Relaxed structures: I4/mmm Ba2ZnN2(101) on I4/mmm Pr2O2Te(101)

3 cells of Ba2ZnN2(101) on 3 of Pr2O2Te(101), with [1-1-1] along [1-1-1]; the film is strained by +0.1% and −1.5% in the plane and +0.6% along its normal. The learned potential PET-MAD placed the film on the substrate, for up to three pairs of terminations. DFT then relaxed up to 6 Å on each side of the interface, with the rest of the substrate held and the rest of the film rigid, and the same atoms of each slab alone.

The interface (36 Ba, 36 N, 30 O, 30 Pr, 15 Te and 18 Zn atoms), relaxed in r2SCAN+rVV10:
165
Lattice="2.0392 6.7977 0 -12.2352 0 0 0 0 56" pbc="T T F"
Pr -8.157 0.41 6.994
Pr -4.078 0.41 6.994
Pr 0 0.41 6.994
O -10.196 1.417 7.132
O -6.118 1.417 7.132
O -2.039 1.417 7.132
Te -8.156 4.768 8.062
Te -4.078 4.768 8.062
Te 0.001 4.768 8.062
O -8.156 1.121 9.105
O -4.078 1.121 9.105
O 0 1.121 9.105
Pr -10.196 2.297 9.366
Pr -6.117 2.297 9.366
Pr -2.039 2.297 9.366
Pr -10.196 6.18 10.743
Pr -6.118 6.18 10.743
Pr -2.039 6.18 10.743
O -10.196 0.57 11.048
O -6.117 0.57 11.048
O -2.039 0.57 11.048
Te -8.157 3.67 12.044
Te -4.078 3.67 12.044
Te 0 3.67 12.044
O -10.196 6.763 13.016
O -6.118 6.763 13.016
O -2.039 6.763 13.016
Pr -10.196 1.093 13.371
Pr -6.118 1.093 13.371
Pr -2.039 1.093 13.371
Pr -10.196 5.025 14.607
Pr -6.118 5.025 14.607
Pr -2.039 5.025 14.607
O -8.157 6.152 14.962
O -4.078 6.152 14.962
O 0 6.152 14.962
Te -8.157 2.447 15.934
Te -4.078 2.447 15.934
Te 0 2.447 15.934
O -10.196 5.54 16.907
O -6.118 5.54 16.907
O -2.039 5.54 16.907
Pr -8.157 6.667 17.261
Pr -4.078 6.667 17.261
Pr 0 6.667 17.261
Pr -10.196 3.801 18.498
Pr -6.118 3.801 18.498
Pr -2.039 3.801 18.498
O -8.157 4.928 18.852
O -4.078 4.928 18.852
O 0 4.928 18.852
Te -8.157 1.224 19.825
Te -4.078 1.224 19.825
Te 0 1.224 19.825
O -10.207 4.332 20.8
O -2.035 4.319 20.804
O -6.111 4.358 20.784
Pr -8.159 5.498 21.104
Pr -4.067 5.487 21.131
Pr -0.009 5.439 21.155
Pr -10.159 2.632 22.437
Pr -6.104 2.681 22.445
Pr -2.092 2.607 22.459
O -8.14 3.771 22.663
O -4.079 3.773 22.707
O -0.014 3.674 22.763
Te -0.068 0.028 23.735
Te -8.116 0.103 23.692
Te -4.064 0.015 23.813
O -10.103 3.251 24.739
O -2.136 3.172 24.778
O -6.119 3.39 24.751
Pr -8.163 4.594 24.921
Pr -0.045 4.158 25.045
Pr -4.045 4.511 25.052
Ba -10.201 1.261 26.365
Ba -6.225 1.546 26.4
Ba -1.998 1.142 26.557
N -0.027 2.844 27.214
N -7.947 5.25 27.269
N -3.862 5.133 27.359
Zn -8.235 3.571 27.865
Zn 0.457 4.41 28.034
Zn -2.715 6.381 27.978
N -8.289 1.808 28.306
N -4.195 1.275 28.374
N 0.913 6.021 28.673
Ba -6.091 5.963 28.965
Ba -2.94 3.354 29.219
Ba -11.689 1.01 29.419
Ba -6.24 2.026 30.499
Ba -9.654 4.324 30.603
Ba -0.8 6.603 30.581
N -1.319 1.843 31.288
N -4.736 4.099 31.269
N -8.207 6.373 31.377
Zn -9.304 1.054 31.87
Zn -0.467 3.32 31.87
Zn -3.866 5.586 31.87
N -4.989 0.26 32.435
N -8.388 2.526 32.435
N 0.448 4.792 32.435
Ba -0.169 0.063 33.237
Ba -3.568 2.329 33.237
Ba -6.967 4.595 33.237
Ba -6.898 0.987 34.469
Ba -10.297 3.253 34.469
Ba -1.46 5.519 34.469
N -2.077 0.787 35.277
N -5.475 3.053 35.277
N -8.874 5.319 35.277
Zn -1.166 2.262 35.84
Zn -4.565 4.528 35.84
Zn -7.963 6.794 35.84
N -9.087 1.467 36.404
N -0.25 3.733 36.404
N -3.649 5.999 36.404
Ba -4.267 1.27 37.206
Ba -7.665 3.536 37.206
Ba 1.171 5.802 37.206
Ba -10.996 2.194 38.439
Ba -2.159 4.46 38.439
Ba -5.558 6.726 38.439
N -6.174 1.995 39.246
N -9.573 4.26 39.246
N -0.736 6.526 39.246
Zn -1.864 1.203 39.809
Zn -5.263 3.469 39.809
Zn -8.662 5.735 39.809
N -9.785 0.409 40.374
N -0.949 2.675 40.374
N -4.347 4.941 40.374
Ba -4.965 0.212 41.176
Ba -8.364 2.478 41.176
Ba 0.473 4.744 41.176
Ba -11.694 1.136 42.408
Ba -2.858 3.402 42.408
Ba -6.256 5.668 42.408
N -6.872 0.936 43.216
N -10.271 3.202 43.216
N -1.435 5.468 43.216
Zn -2.563 0.145 43.779
Zn -5.962 2.411 43.779
Zn -9.36 4.677 43.779
N -1.609 1.636 44.226
N -5.008 3.902 44.226
N -8.406 6.168 44.226
Ba -9.119 1.33 45.165
Ba -0.283 3.596 45.165
Ba -3.681 5.862 45.165
Ba -3.674 2.174 46.304
Ba -7.073 4.44 46.304
Ba 1.764 6.706 46.304
N -11.154 1.925 47.538
N -2.317 4.191 47.538
N -5.716 6.457 47.538
N -2.39 0.434 47.845
Zn -6.764 1.19 47.836
N -5.788 2.7 47.845
Zn -10.163 3.456 47.836
N -9.187 4.966 47.845
Zn -1.326 5.722 47.836
Ba -9.984 0.017 49.018
Ba -1.147 2.283 49.018
Ba -4.546 4.549 49.018

The strained slab of I4/mmm Ba2ZnN2(101) alone (36 Ba, 36 N and 18 Zn atoms), relaxed in r2SCAN+rVV10:
90
Lattice="2.0392 6.7977 0 -12.2352 0 0 0 0 35.84" pbc="T T F"
Ba -1.912 1.152 6.744
Ba -5.311 3.418 6.745
Ba -8.71 5.682 6.745
Zn -5.113 0.01 7.9
N -9.492 0.766 7.854
Zn -8.512 2.273 7.9
N -0.655 3.033 7.854
Zn 0.325 4.541 7.901
N -4.054 5.3 7.856
N -4.11 1.542 8.22
N -7.51 3.806 8.222
N 1.327 6.073 8.221
Ba -11.595 1.3 9.431
Ba -2.759 3.566 9.431
Ba -6.157 5.831 9.431
Ba -6.162 2.133 10.575
Ba -9.561 4.399 10.574
Ba -0.724 6.665 10.575
N -1.416 1.859 11.503
N -4.815 4.125 11.503
N -8.213 6.391 11.503
Zn -9.303 1.075 11.967
Zn -0.466 3.341 11.967
Zn -3.865 5.607 11.967
N -4.989 0.281 12.531
N -8.387 2.546 12.531
N 0.449 4.812 12.531
Ba -0.169 0.084 13.333
Ba -3.567 2.35 13.333
Ba -6.966 4.615 13.333
Ba -6.898 1.008 14.566
Ba -10.296 3.274 14.566
Ba -1.46 5.54 14.566
N -2.076 0.808 15.373
N -5.475 3.074 15.373
N -8.873 5.34 15.373
Zn -10.002 0.017 15.936
Zn -1.165 2.283 15.936
Zn -4.564 4.548 15.936
N -9.086 1.488 16.501
N -0.249 3.754 16.501
N -3.648 6.02 16.501
Ba -4.266 1.291 17.302
Ba -7.665 3.557 17.302
Ba 1.172 5.823 17.302
Ba -10.995 2.215 18.535
Ba -2.158 4.481 18.535
Ba -5.557 6.747 18.535
N -6.173 2.015 19.343
N -9.572 4.281 19.343
N -0.735 6.547 19.343
Zn -1.864 1.224 19.906
Zn -5.262 3.49 19.906
Zn -8.661 5.756 19.906
N -9.784 0.43 20.47
N -0.948 2.695 20.47
N -4.346 4.961 20.47
Ba -4.964 0.233 21.272
Ba -8.363 2.498 21.272
Ba 0.473 4.764 21.272
Ba -11.693 1.157 22.505
Ba -2.857 3.423 22.505
Ba -6.255 5.689 22.505
N -6.872 0.957 23.312
N -10.27 3.223 23.312
N -1.434 5.489 23.312
Zn -2.562 0.166 23.875
Zn -5.961 2.432 23.875
Zn -9.36 4.697 23.875
N -1.608 1.657 24.323
N -5.007 3.923 24.323
N -8.405 6.188 24.323
Ba -9.118 1.351 25.261
Ba -0.282 3.617 25.261
Ba -3.681 5.883 25.261
Ba -3.673 2.195 26.4
Ba -7.072 4.461 26.4
Ba 1.765 6.727 26.4
N -11.153 1.946 27.635
N -2.317 4.212 27.635
N -5.715 6.478 27.635
N -2.389 0.455 27.941
Zn -6.763 1.211 27.932
N -5.788 2.721 27.941
Zn -10.162 3.477 27.932
N -9.186 4.987 27.941
Zn -1.325 5.743 27.932
Ba -9.983 0.038 29.114
Ba -1.146 2.304 29.114
Ba -4.545 4.57 29.114
